Relaxed surfaces of TlMg3Zn8Te12 (P1)

Miller indices refer to the conventional cell with roughly a = 11.6 Å, b = 11.6 Å, c = 14.6 Å, alpha = 120.8°, beta = 120.8°, gamma = 69.5°. A slab's termination, or an adsorbate's site, needn't be the most stable one. Unless it was free, the lattice is the bulk crystal's, which may come from another functional.

A (100) slab (12 Mg, 48 Te, 4 Tl and 32 Zn atoms), relaxed in r2SCAN with the first 54 atoms held:
96
Lattice="11.7326 0 0 4.1581 12.6081 0 0 0 34.1924" pbc="T T F"
Te 8.857 0.59 11.557
Mg 3.003 4.057 11.718
Te 4.77 1.916 11.998
Mg 10.537 5.414 12.298
Te 12.192 3.191 12.534
Zn 6.243 6.77 12.674
Te 7.91 4.699 12.975
Zn 13.86 8.234 13.002
Zn 9.705 9.723 13.247
Te 3.791 6.17 13.388
Te 11.344 7.671 13.722
Zn 5.47 11.051 13.838
Te 7.169 8.947 13.973
Mg 13.012 12.401 14.247
Te 14.765 10.242 14.502
Mg 4.629 1.163 14.694
Te 10.449 11.563 15.02
Zn 12.176 2.59 15.085
Te 2.044 0.409 15.492
Zn 7.964 3.868 15.501
Te 9.695 1.879 15.921
Zn 3.787 5.314 15.879
Zn 11.38 6.852 16.221
Te 5.49 3.289 16.301
Te 13.007 4.807 16.346
Tl 7.128 8.034 16.708
Te 8.975 5.849 16.999
Mg 14.629 9.508 17.193
Te 4.495 7.23 17.593
Zn 10.479 10.811 17.565
Te 12.054 8.72 17.97
Zn 6.35 12.192 18.06
Tl 12.498 2.496 18.309
Te 8.014 10.148 18.428
Zn 9.594 0.998 18.504
Zn 5.551 2.404 18.822
Te 15.55 11.597 18.81
Te 7.137 0.257 19.023
Te 3.3 1.383 19.645
Mg 8.669 5.2 19.75
Te 10.133 2.952 20.207
Zn 4.374 6.478 20.221
Te 6.093 4.441 20.455
Zn 12.184 7.851 20.536
Te 1.927 5.697 20.694
Zn 7.883 9.237 20.974
Te 9.646 7.284 21.303
Zn 3.73 10.704 21.325
Te 5.365 8.594 21.55
Mg 11.243 12.061 21.711
Te 13.01 9.921 21.992
Mg 2.887 0.81 22.291
Te 8.7 11.196 22.528
Zn 10.325 2.167 22.667
Te 12.041 11.501 7.421
Tl 9.445 9.565 7.658
Te 3.647 0.511 7.898
Mg 6.332 0.992 8
Te 11.32 1.879 8.292
Zn 2.076 2.469 8.376
Te 7.322 3.481 8.785
Zn 9.986 3.976 8.825
Te 3.034 4.858 8.963
Zn 5.598 5.382 9.232
Te 10.487 6.357 9.555
Zn 13.009 6.697 9.575
Zn 12.031 11.245 10
Te 6.599 7.538 10.065
Te 13.729 9.025 10.437
Mg 4.693 9.424 10.408
Zn 8.03 12.507 10.497
Te 9.629 10.44 10.758
Zn 11.341 1.271 10.903
Te 5.524 11.88 11.293
Zn 7.238 2.681 11.408
Te 0.245 0.111 22.787
Zn 6.367 3.843 23.062
Te 7.831 1.627 23.345
Zn 2.1 5.128 23.302
Te 3.858 3.115 23.539
Zn 9.058 7.061 23.877
Te 11.618 3.8 24.394
Mg 5.263 7.894 24.385
Te 7.06 5.722 24.707
Mg 12.84 9.258 24.739
Te 2.676 6.963 25.083
Zn 8.414 10.612 25.203
Zn 4.258 11.98 25.331
Zn 7.485 0.238 25.54
Zn 3.444 1.715 25.649
Te 10.221 8.584 25.568
Te 5.968 10.081 25.968
Te 0.906 1.971 26.281
Te 13.614 11.412 26.354
Te 5.141 0.076 26.655
Tl 11.858 6.028 26.963

A (001) slab (6 Mg, 24 Te, 2 Tl and 16 Zn atoms), relaxed in r2SCAN with the first 19 atoms held:
48
Lattice="11.7326 0 0 -4.0818 11.0026 0 0 0 24.8941" pbc="T T F"
Te 1.531 8.432 10.233
Mg 10.654 2.158 10.453
Zn 1.431 5.717 10.514
Zn 4.012 9.489 10.529
Te 6.868 4.842 11.341
Te 3.828 1.285 11.562
Te -2.674 8.677 11.673
Tl 4.335 6.522 11.793
Mg 6.456 2.199 11.928
Zn 9.12 6.017 11.924
Zn -0.2 9.646 11.864
Te 1.969 4.988 13.002
Te -0.291 1.526 13.071
Te 4.843 9.272 13.07
Zn 2.161 2.425 13.317
Zn 7.356 9.907 13.335
Te 0.811 9.114 14.29
Te 9.662 5.386 14.457
Te 7.262 1.85 14.574
Te 7.248 4.486 7.05
Te -2.027 8.095 7.056
Te 4.63 0.996 7.164
Zn 6.747 2.142 8.032
Zn 9.273 5.772 8.033
Mg 0.147 9.433 8.036
Te 0.613 1.047 8.618
Te 3.176 4.653 8.87
Zn 5.696 5.517 8.899
Te 5.541 8.174 8.87
Zn 3.024 1.992 9.042
Mg 8.12 9.3 9.028
Te 8.107 1.083 10
Te -1.063 4.932 10.093
Zn 9.803 2.734 14.895
Mg 0.524 6.446 14.923
Zn 3.111 10.157 14.931
Zn 5.338 3.222 15.704
Zn 7.759 6.701 15.66
Te 3.094 1.955 15.799
Te 8.251 9.221 15.791
Te 5.829 5.479 16.808
Zn 1.233 3.375 16.906
Mg 6.204 10.635 16.919
Zn 3.702 6.941 17.019
Tl -0.432 9.909 17.097
Te 10.616 2.338 17.363
Te 3.74 9.512 17.402
Te 1.384 5.891 17.504

A (010) slab (12 Mg, 48 Te, 4 Tl and 32 Zn atoms), relaxed in r2SCAN with the first 52 atoms held:
96
Lattice="11.7353 0 0 -4.1546 12.6044 0 0 0 33.9543" pbc="T T F"
Te 0.089 1.515 11.605
Mg 1.762 10.657 11.775
Te 7.639 0.224 12.024
Mg -2.473 9.332 12.205
Te -0.779 11.517 12.583
Zn 5.111 7.955 12.732
Zn 0.85 6.547 13.049
Te 6.677 10.114 12.962
Te 2.597 8.546 13.416
Zn 8.413 5.138 13.452
Zn 4.295 3.664 13.658
Te -1.605 7.17 13.77
Te 5.892 5.774 14.053
Mg 0.014 2.32 14.289
Te 1.805 4.482 14.441
Mg 7.544 0.983 14.723
Te 9.218 3.19 15.082
Zn -0.801 12.22 15.148
Te 4.941 1.754 15.435
Zn 6.799 10.776 15.493
Zn 2.548 9.482 15.909
Te 0.892 0.256 15.962
Zn -1.596 8.037 16.246
Te 4.288 11.466 16.319
Te 0.053 10.119 16.571
Mg 5.889 6.564 16.715
Te 7.67 8.621 16.761
Tl 1.651 5.353 17.194
Zn 9.183 3.867 17.647
Te 3.399 7.597 17.616
Zn 5.075 2.544 17.973
Te -1.021 6.071 18.003
Te 6.734 4.558 18.439
Zn 0.9 1.177 18.507
Te 2.595 3.203 18.837
Tl 7.055 10.869 18.755
Zn 4.161 12.322 18.889
Te 10.075 1.803 19.091
Mg 0.11 10.949 19.252
Te 5.913 0.571 19.498
Te -2.224 12.028 20.193
Zn 3.179 8.171 20.266
Zn -1.062 6.843 20.641
Te 4.653 10.307 20.591
Te 0.718 8.811 20.934
Zn 6.741 5.513 20.977
Te 8.234 7.656 21.114
Zn 2.457 4.103 21.373
Te 4.17 6.111 21.599
Mg 9.998 2.649 21.768
Te -0.015 4.82 22.017
Mg 5.763 1.324 22.198
Tl 9.365 1.102 6.381
Te -0.645 3.391 7.538
Te 6.584 1.663 7.942
Tl 2.47 3.683 8.008
Te 2.57 0.175 8.39
Zn 0.954 12.278 8.406
Zn -3.24 10.89 8.83
Te 5.975 11.418 8.772
Te 1.845 9.856 9.044
Zn 4.506 9.388 9.279
Te -2.351 8.522 9.468
Zn 0.202 7.885 9.62
Mg 7.526 6.521 9.966
Zn -0.802 3.633 10.069
Te 4.885 7.062 10.177
Zn 6.633 2.202 10.492
Te 0.947 5.67 10.565
Zn 2.628 0.923 10.984
Te 8.453 4.185 10.977
Te 4.197 3.007 11.167
Zn 5.945 12.146 11.349
Te 7.462 3.489 22.516
Zn -2.564 12.473 22.839
Te 3.162 2.018 22.927
Zn 5.002 10.905 23.224
Te 10.791 0.462 23.323
Zn 0.603 9.499 23.386
Zn 8.143 8.087 23.738
Te 2.445 11.737 23.774
Te -1.831 10.312 24.103
Mg 4.049 7.048 24.357
Te 5.902 9.066 24.744
Mg -0.114 5.628 24.824
Zn 7.47 4.283 25.135
Te 1.477 7.987 25.316
Zn 10.655 1.966 25.465
Te 9.017 6.356 25.47
Zn 3.229 2.616 25.603
Te 4.881 4.682 25.624
Mg 0.3 10.855 25.796
Zn 6.565 0.769 25.91
Te 0.826 3.427 26.335
Te 8.411 2.314 26.68
Te 4.298 0.639 27.109

A (010) slab (12 Mg, 48 Te, 4 Tl and 32 Zn atoms), relaxed in r2SCAN with the first 52 atoms held:
96
Lattice="11.7353 0 0 -4.1546 12.6044 0 0 0 33.9543" pbc="T T F"
Te 0.089 1.515 11.605
Mg 1.762 10.657 11.775
Te 7.639 0.224 12.024
Mg -2.473 9.332 12.205
Te -0.779 11.517 12.583
Zn 5.111 7.955 12.732
Zn 0.85 6.547 13.049
Te 6.677 10.114 12.962
Te 2.597 8.546 13.416
Zn 8.413 5.138 13.452
Zn 4.295 3.664 13.658
Te -1.605 7.17 13.77
Te 5.892 5.774 14.053
Mg 0.014 2.32 14.289
Te 1.805 4.482 14.441
Mg 7.544 0.983 14.723
Te 9.218 3.19 15.082
Zn -0.801 12.22 15.148
Te 4.941 1.754 15.435
Zn 6.799 10.776 15.493
Zn 2.548 9.482 15.909
Te 0.892 0.256 15.962
Zn -1.596 8.037 16.246
Te 4.288 11.466 16.319
Te 0.053 10.119 16.571
Mg 5.889 6.564 16.715
Te 7.67 8.621 16.761
Tl 1.651 5.353 17.194
Zn 9.183 3.867 17.647
Te 3.399 7.597 17.616
Zn 5.075 2.544 17.973
Te -1.021 6.071 18.003
Te 6.734 4.558 18.439
Zn 0.9 1.177 18.507
Te 2.595 3.203 18.837
Tl 7.055 10.869 18.755
Zn 4.161 12.322 18.889
Te 10.075 1.803 19.091
Mg 0.11 10.949 19.252
Te 5.913 0.571 19.498
Te -2.224 12.028 20.193
Zn 3.179 8.171 20.266
Zn -1.062 6.843 20.641
Te 4.653 10.307 20.591
Te 0.718 8.811 20.934
Zn 6.741 5.513 20.977
Te 8.234 7.656 21.114
Zn 2.457 4.103 21.373
Te 4.17 6.111 21.599
Mg 9.998 2.649 21.768
Te -0.015 4.82 22.017
Mg 5.763 1.324 22.198
Tl 9.36 1.106 6.393
Te -0.635 3.389 7.541
Te 6.575 1.668 7.94
Tl 2.492 3.69 8.026
Te 2.568 0.177 8.388
Zn 0.951 12.276 8.405
Zn -3.239 10.89 8.829
Te 5.975 11.417 8.772
Te 1.845 9.857 9.042
Zn 4.506 9.387 9.278
Te -2.35 8.522 9.467
Zn 0.203 7.886 9.618
Mg 7.526 6.523 9.968
Zn -0.8 3.63 10.075
Te 4.884 7.061 10.175
Zn 6.634 2.201 10.493
Te 0.948 5.67 10.562
Zn 2.628 0.92 10.984
Te 8.453 4.185 10.975
Te 4.197 3.005 11.166
Zn 5.945 12.145 11.351
Te 7.46 3.492 22.521
Zn -2.548 12.497 22.832
Te 3.171 2.035 22.936
Zn 5.011 10.916 23.216
Te 10.802 0.469 23.323
Zn 0.611 9.501 23.387
Zn 8.145 8.126 23.735
Te 2.455 11.743 23.774
Te -1.821 10.327 24.098
Mg 4.066 7.048 24.362
Te 5.907 9.081 24.745
Mg -0.07 5.633 24.824
Zn 7.442 4.28 25.146
Te 1.492 7.998 25.318
Te 9.032 6.34 25.404
Zn 10.67 1.979 25.462
Zn 3.256 2.651 25.593
Te 4.89 4.726 25.704
Mg 0.309 10.878 25.789
Zn 6.576 0.776 25.909
Te 0.841 3.436 26.341
Te 8.423 2.322 26.677
Te 4.31 0.657 27.108
